Relaxed structures: P-4m2 Ga2AsP(100) [zincblende (110)] on R-3m KYS2(10-14)

3 cells of Ga2AsP(100) on 2 of KYS2(10-14), with [010] along [1-210]; the film is strained by +3.5% and +2.9% in the plane and −1.4% along its normal. The learned potential PET-MAD placed the film on the substrate, for up to three pairs of terminations. DFT then relaxed up to 6 Å on each side of the interface, with the rest of the substrate held and the rest of the film rigid, and the same atoms of each slab alone.

The interface (18 As, 36 Ga, 14 K, 18 P, 28 S and 14 Y atoms), relaxed in r2SCAN+rVV10:
128
Lattice="4.0265 0 0 0 17.263 0 0 0 56" pbc="T T F"
K 0.005 5.948 7.036
S 2.016 8.435 7.03
K 0.005 14.58 7.036
S 2.016 17.067 7.03
Y 0 1.541 7.413
S 2.015 3.459 7.382
Y 0 10.172 7.413
S 2.015 12.09 7.382
S 0.001 1.663 10.058
Y 2.013 3.578 10.13
K 2.015 7.832 10.13
S 0.001 10.295 10.058
Y 2.013 12.21 10.13
K 2.015 16.463 10.13
S 4.026 5.428 10.309
S 4.026 14.059 10.309
S 2.013 3.556 12.906
S 2.013 12.188 12.906
K 0 1.118 13.085
Y 0 5.434 13.085
K 0 9.75 13.085
Y 0 14.065 13.085
S 2.013 7.311 13.265
S 2.013 15.943 13.265
S 0 5.435 15.844
S 0 14.066 15.844
K 2.013 2.996 16.023
Y 2.013 7.312 16.023
K 2.013 11.628 16.023
Y 2.013 15.944 16.023
S 0 0.558 16.203
S 0 9.19 16.203
S 2.013 7.313 18.782
S 2.013 15.944 18.782
Y 0 0.559 18.961
K 0 4.875 18.961
Y 0 9.191 18.961
K 0 13.506 18.961
S 2.013 2.437 19.141
S 2.013 11.068 19.141
S 0 0.539 21.67
S 0 9.188 21.748
Y 2.014 2.37 21.845
K 2.014 6.683 21.892
Y 2.013 11.085 21.951
K 2.014 15.47 21.955
S 0.001 4.311 22.105
S 0 12.96 22.143
S 2.014 2.171 24.48
K 0.007 8.375 24.724
Y 0.001 3.934 24.812
S 2.014 11.135 24.781
Y 0 13.008 24.889
S 2.013 15.005 25.035
K 0.001 0.133 25.494
S 2.014 5.687 25.537
P 0.001 3.047 27.511
Ga 2.013 15.144 27.474
Ga 2.014 4.378 27.581
P 0 13.935 27.642
P 4.023 8.624 27.666
Ga 2.01 9.773 28.015
As 2.013 17.186 29.14
Ga 0 1.458 29.291
As 2.013 5.823 29.521
Ga 4.026 7.224 29.557
As 2.012 11.52 29.631
Ga 4.026 12.896 29.689
P 0 2.793 31.339
Ga 2.013 15.81 31.289
Ga 2.013 4.189 31.371
P 0 14.438 31.45
P 0 8.613 31.472
Ga 2.013 9.921 31.475
Ga 0 1.435 33.326
As 2.013 5.735 33.328
Ga 0 7.189 33.326
As 2.013 11.489 33.328
Ga 0 12.944 33.326
As 2.013 17.244 33.328
P 0.001 2.857 35.254
Ga 2.016 4.228 35.256
P 0.001 8.611 35.254
Ga 2.016 9.982 35.256
P 0.001 14.366 35.254
Ga 2.016 15.737 35.256
Ga 0 1.435 37.182
As 2.013 5.735 37.184
Ga 0 7.189 37.182
As 2.013 11.489 37.184
Ga 0 12.944 37.182
As 2.013 17.244 37.184
P 0.001 2.857 39.11
Ga 2.016 4.228 39.112
P 0.001 8.611 39.11
Ga 2.016 9.982 39.112
P 0.001 14.366 39.11
Ga 2.016 15.737 39.112
Ga 0 1.435 41.038
As 2.013 5.735 41.04
Ga 0 7.189 41.038
As 2.013 11.489 41.04
Ga 0 12.944 41.038
As 2.013 17.244 41.04
P 0.001 2.857 42.965
Ga 2.016 4.228 42.968
P 0.001 8.611 42.965
Ga 2.016 9.982 42.968
P 0.001 14.366 42.965
Ga 2.016 15.737 42.968
Ga 0.003 1.425 44.873
As 2.015 5.707 44.919
Ga 0.003 7.179 44.873
As 2.015 11.461 44.919
Ga 0.003 12.934 44.873
As 2.015 17.215 44.919
P 0 2.865 46.805
P 0 8.619 46.805
P 0 14.374 46.805
Ga 2.015 4.227 46.92
Ga 2.015 9.981 46.92
Ga 2.015 15.735 46.92
Ga 4.02 1.025 48.272
Ga 4.02 6.779 48.272
Ga 4.02 12.533 48.272
As 2.006 5.598 48.98
As 2.006 11.352 48.98
As 2.006 17.107 48.98

The strained slab of P-4m2 Ga2AsP(100) [zincblende (110)] alone (18 As, 36 Ga and 18 P atoms), relaxed in r2SCAN+rVV10:
72
Lattice="4.0265 0 0 0 17.263 0 0 0 34.56" pbc="T T F"
P 4.022 2.729 6.513
P 4.023 8.483 6.513
P 4.022 14.237 6.513
Ga 2.009 3.848 7.043
Ga 2.009 9.602 7.043
Ga 2.009 15.356 7.043
As 2.011 0.005 8.525
Ga 4.024 1.45 8.51
As 2.011 5.76 8.525
Ga 4.024 7.204 8.511
As 2.011 11.514 8.524
Ga 4.024 12.958 8.511
P 4.025 2.839 10.476
Ga 2.012 4.209 10.474
P 4.025 8.594 10.477
Ga 2.012 9.964 10.474
P 4.025 14.348 10.476
Ga 2.012 15.718 10.474
Ga 4.026 1.43 12.399
As 2.012 5.73 12.401
Ga 4.026 7.184 12.399
As 2.012 11.484 12.401
Ga 4.026 12.939 12.399
As 2.012 17.239 12.401
P 0 2.852 14.327
Ga 2.014 4.223 14.329
P 0 8.607 14.327
Ga 2.014 9.977 14.329
P 0 14.361 14.327
Ga 2.014 15.732 14.329
Ga 4.026 1.43 16.255
As 2.012 5.73 16.257
Ga 4.026 7.184 16.255
As 2.012 11.484 16.257
Ga 4.026 12.939 16.255
As 2.012 17.239 16.257
P 0 2.852 18.183
Ga 2.014 4.223 18.185
P 0 8.607 18.183
Ga 2.014 9.977 18.185
P 0 14.361 18.183
Ga 2.014 15.732 18.185
Ga 4.026 1.43 20.111
As 2.012 5.73 20.113
Ga 4.026 7.184 20.111
As 2.012 11.484 20.113
Ga 4.026 12.939 20.111
As 2.012 17.239 20.113
P 0 2.852 22.039
Ga 2.014 4.223 22.041
P 0 8.607 22.039
Ga 2.014 9.977 22.041
P 0 14.361 22.039
Ga 2.014 15.732 22.041
Ga 0.002 1.42 23.946
Ga 0.002 7.175 23.946
Ga 0.001 12.929 23.946
As 2.014 5.702 23.992
As 2.014 11.456 23.992
As 2.014 17.21 23.992
P 4.025 2.86 25.878
P 4.025 8.614 25.878
P 4.025 14.369 25.878
Ga 2.014 4.222 25.993
Ga 2.014 9.976 25.993
Ga 2.014 15.73 25.993
Ga 4.019 1.02 27.346
Ga 4.019 6.774 27.346
Ga 4.019 12.528 27.346
As 2.005 5.593 28.053
As 2.005 11.347 28.053
As 2.005 17.102 28.053

The interface (18 As, 36 Ga, 14 K, 18 P, 28 S and 14 Y atoms), relaxed in r2SCAN+rVV10:
128
Lattice="4.0265 0 0 0 17.263 0 0 0 56" pbc="T T F"
K 0.005 5.948 6.949
S 2.016 8.435 6.944
K 0.005 14.58 6.949
S 2.016 17.067 6.944
Y 0 1.541 7.327
S 2.015 3.459 7.295
Y 0 10.172 7.327
S 2.015 12.09 7.295
S 0.001 1.663 9.971
Y 2.013 3.578 10.043
K 2.015 7.832 10.044
S 0.001 10.295 9.971
Y 2.013 12.21 10.043
K 2.015 16.463 10.044
S 4.026 5.428 10.222
S 4.026 14.059 10.222
S 2.013 3.556 12.819
S 2.013 12.188 12.819
K 0 1.118 12.999
Y 0 5.434 12.999
K 0 9.75 12.999
Y 0 14.065 12.999
S 2.013 7.311 13.178
S 2.013 15.943 13.178
S 0 5.435 15.757
S 0 14.066 15.757
K 2.013 2.996 15.937
Y 2.013 7.312 15.937
K 2.013 11.628 15.937
Y 2.013 15.944 15.937
S 0 0.558 16.116
S 0 9.19 16.116
S 2.013 7.313 18.695
S 2.013 15.944 18.695
Y 0 0.559 18.875
K 0 4.875 18.875
Y 0 9.191 18.875
K 0 13.506 18.875
S 2.013 2.437 19.054
S 2.013 11.068 19.054
S 0 0.556 21.606
S 4.026 9.161 21.651
Y 2.013 2.392 21.803
Y 2.013 11.075 21.835
K 2.013 15.393 21.76
K 2.013 6.734 21.898
S 4.026 12.929 21.894
S 0 4.309 22.156
S 2.013 2.196 24.486
S 2.011 11.189 24.597
Y 4.025 13.123 24.607
K 4.022 8.811 24.751
S 2.012 14.868 24.766
K 4.026 17.143 24.844
Y 0 3.946 24.866
S 2.014 5.691 25.553
As 0 2.18 27.563
As 0 13.432 27.634
As 0.001 7.917 27.695
Ga 2.014 6.548 27.786
Ga 2.013 0.987 28.217
Ga 2.013 12.236 28.275
Ga 0 3.589 29.64
P 2.013 4.917 29.604
Ga 0 15.009 29.552
P 2.013 16.386 29.636
Ga 0 9.182 29.702
P 2.014 10.519 29.809
Ga 2.012 0.548 31.625
As 4.026 2.014 31.565
Ga 2.013 6.271 31.59
As 0 7.712 31.646
Ga 2.013 12.062 31.632
As 0 13.544 31.564
Ga 0.001 3.501 33.534
P 2.013 4.872 33.532
Ga 0.001 9.256 33.534
P 2.013 10.627 33.532
Ga 0.001 15.01 33.534
P 2.013 16.381 33.532
Ga 2.012 0.54 35.46
As 4.024 1.994 35.462
Ga 2.012 6.294 35.46
As 4.024 7.749 35.462
Ga 2.012 12.049 35.46
As 4.024 13.503 35.462
Ga 0.001 3.501 37.39
P 2.013 4.872 37.388
Ga 0.001 9.256 37.39
P 2.013 10.627 37.388
Ga 0.001 15.01 37.39
P 2.013 16.381 37.388
Ga 2.012 0.54 39.316
As 4.024 1.994 39.318
Ga 2.012 6.294 39.316
As 4.024 7.749 39.318
Ga 2.012 12.049 39.316
As 4.024 13.503 39.318
Ga 0.001 3.501 41.246
P 2.013 4.872 41.244
Ga 0.001 9.256 41.246
P 2.013 10.627 41.244
Ga 0.001 15.01 41.246
P 2.013 16.381 41.244
Ga 2.012 0.54 43.172
As 4.024 1.994 43.174
Ga 2.012 6.294 43.172
As 4.024 7.749 43.174
Ga 2.012 12.049 43.172
As 4.024 13.503 43.174
Ga 0.001 3.513 45.095
P 2.013 4.89 45.095
Ga 0.001 9.268 45.095
P 2.013 10.644 45.095
Ga 0.001 15.022 45.095
P 2.013 16.398 45.095
As 4.024 1.978 47.044
As 4.024 7.732 47.044
As 4.024 13.486 47.044
Ga 2.012 0.532 47.062
Ga 2.012 6.286 47.062
Ga 2.012 12.04 47.062
Ga 4.019 3.876 48.542
Ga 4.019 9.63 48.542
Ga 4.019 15.385 48.542
P 2.005 5.005 49.065
P 2.005 10.76 49.065
P 2.005 16.514 49.065

The strained slab of P-4m2 Ga2AsP(100) [zincblende (110)] alone (18 As, 36 Ga and 18 P atoms), relaxed in r2SCAN+rVV10:
72
Lattice="4.0265 0 0 0 17.263 0 0 0 34.56" pbc="T T F"
As 4.022 2.126 6.506
As 4.022 7.88 6.506
As 4.022 13.634 6.506
Ga 2.008 0.947 7.215
Ga 2.008 6.701 7.216
Ga 2.008 12.456 7.216
Ga 0 3.496 8.567
Ga 0 9.251 8.567
Ga 0 15.005 8.567
P 2.012 4.858 8.682
P 2.012 10.613 8.682
P 2.012 16.367 8.682
Ga 2.01 0.543 10.614
As 4.024 2.017 10.57
Ga 2.01 6.298 10.614
As 4.024 7.771 10.57
Ga 2.01 12.052 10.614
As 4.024 13.525 10.57
Ga 4.02 3.494 12.523
P 2.006 4.865 12.521
Ga 4.02 9.248 12.523
P 2.006 10.619 12.521
Ga 4.02 15.003 12.523
P 2.006 16.373 12.521
Ga 2.005 0.533 14.449
Ga 2.005 6.287 14.449
Ga 2.005 12.041 14.449
As 4.017 1.987 14.451
As 4.017 7.742 14.451
As 4.017 13.496 14.451
Ga 4.02 3.494 16.379
P 2.006 4.865 16.377
Ga 4.02 9.248 16.379
P 2.006 10.619 16.377
Ga 4.02 15.003 16.379
P 2.006 16.373 16.377
Ga 2.005 0.533 18.305
As 4.017 1.987 18.307
Ga 2.005 6.287 18.305
As 4.017 7.742 18.307
Ga 2.005 12.041 18.305
As 4.017 13.496 18.307
Ga 4.02 3.494 20.235
P 2.006 4.865 20.232
Ga 4.02 9.248 20.235
P 2.006 10.619 20.232
Ga 4.02 15.003 20.235
P 2.006 16.373 20.232
Ga 2.005 0.533 22.161
As 4.017 1.987 22.163
Ga 2.005 6.287 22.161
As 4.017 7.742 22.163
Ga 2.005 12.041 22.161
As 4.017 13.496 22.163
Ga 4.021 3.506 24.084
P 2.006 4.882 24.084
Ga 4.021 9.26 24.084
P 2.006 10.637 24.084
Ga 4.021 15.014 24.084
P 2.006 16.391 24.084
As 4.017 1.97 26.033
As 4.017 7.725 26.033
As 4.017 13.479 26.033
Ga 2.005 0.524 26.051
Ga 2.005 6.279 26.051
Ga 2.005 12.033 26.051
Ga 4.012 3.869 27.531
Ga 4.012 9.623 27.531
Ga 4.012 15.377 27.531
P 1.998 4.998 28.054
P 1.998 10.752 28.054
P 1.998 16.507 28.054
